Relaxed structures: Fe3SnTe2

In Fe3SnTe2, every Te atom was replaced by S or Se. Each began in the structure of Fe3SnTe2, and the atoms and the lattice relaxed within its symmetry.

Fe3SnTe2 (P63/mmc), spin-polarized, relaxed in rVV10 (VASP):
{"group": "P6_3/mmc", "cell": {"a": 4.288, "c": 16.313}, "sites": [["Fe", "2c", "1/3", "2/3", 0.25], ["Fe", "4e", 0, 0, 0.1725], ["Sn", "2d", "1/3", "2/3", 0.75], ["Te", "4f", "1/3", "2/3", 0.0908]]}

Fe3SnTe2 (P63/mmc), spin-polarized, relaxed in LDA (our DFT code):
{"group": "P6_3/mmc", "cell": {"a": 4.136, "c": 15.74}, "sites": [["Fe", "2c", "1/3", "2/3", 0.25], ["Fe", "4e", 0, 0, 0.1718], ["Sn", "2d", "1/3", "2/3", 0.75], ["Te", "4f", "1/3", "2/3", 0.0917]]}

Fe3SnS2 (P63/mmc), spin-polarized, unstable to distortion according to a learned potential, relaxed in LDA (our DFT code):
{"group": "P6_3/mmc", "cell": {"a": 4.037, "c": 13.682}, "sites": [["Fe", "2c", "1/3", "2/3", 0.25], ["Fe", "4e", 0, 0, 0.1545], ["S", "4f", "1/3", "2/3", 0.0912], ["Sn", "2d", "1/3", "2/3", 0.75]]}

Fe3SnS2 (P63/mmc), spin-polarized, unstable to distortion according to a learned potential, relaxed in r2SCAN+rVV10 (our DFT code):
{"group": "P6_3/mmc", "cell": {"a": 4.131, "c": 14.507}, "sites": [["Fe", "2c", "1/3", "2/3", 0.25], ["Fe", "4e", 0, 0, 0.1457], ["S", "4f", "1/3", "2/3", 0.0927], ["Sn", "2d", "1/3", "2/3", 0.75]]}

Fe3SnSe2 (P63/mmc), spin-polarized, relaxed in LDA (our DFT code):
{"group": "P6_3/mmc", "cell": {"a": 4.085, "c": 14.437}, "sites": [["Fe", "2c", "1/3", "2/3", 0.25], ["Fe", "4e", 0, 0, 0.1627], ["Se", "4f", "1/3", "2/3", 0.0898], ["Sn", "2d", "1/3", "2/3", 0.75]]}

Fe3SnSe2 (P63/mmc), spin-polarized, relaxed in r2SCAN+rVV10 (our DFT code):
{"group": "P6_3/mmc", "cell": {"a": 4.199, "c": 14.975}, "sites": [["Fe", "2c", "1/3", "2/3", 0.25], ["Fe", "4e", 0, 0, 0.1659], ["Se", "4f", "1/3", "2/3", 0.0909], ["Sn", "2d", "1/3", "2/3", 0.75]]}

Fe3SnSe2 (P63/mmc), held on the lattice of Fe3SnTe2, spin-polarized, relaxed in rVV10 (VASP):
{"group": "P6_3/mmc", "cell": {"a": 4.288, "c": 16.316}, "sites": [["Fe", "2c", "1/3", "2/3", 0.25], ["Fe", "4e", 0, 0, 0.1708], ["Se", "4f", "1/3", "2/3", 0.1017], ["Sn", "2d", "1/3", "2/3", 0.75]]}

Fe3SnSe2 (P63/mmc), held on the lattice of Fe3SnTe2, spin-polarized, relaxed in LDA (our DFT code):
{"group": "P6_3/mmc", "cell": {"a": 4.136, "c": 15.736}, "sites": [["Fe", "2c", "1/3", "2/3", 0.25], ["Fe", "4e", 0, 0, 0.1703], ["Se", "4f", "1/3", "2/3", 0.1033], ["Sn", "2d", "1/3", "2/3", 0.75]]}

Fe3SnSe2 (P63/mmc), held on the lattice of Fe3SnTe2, spin-polarized, relaxed in r2SCAN+rVV10 (our DFT code):
{"group": "P6_3/mmc", "cell": {"a": 4.257, "c": 16.275}, "sites": [["Fe", "2c", "1/3", "2/3", 0.25], ["Fe", "4e", 0, 0, 0.1733], ["Se", "4f", "1/3", "2/3", 0.1034], ["Sn", "2d", "1/3", "2/3", 0.75]]}
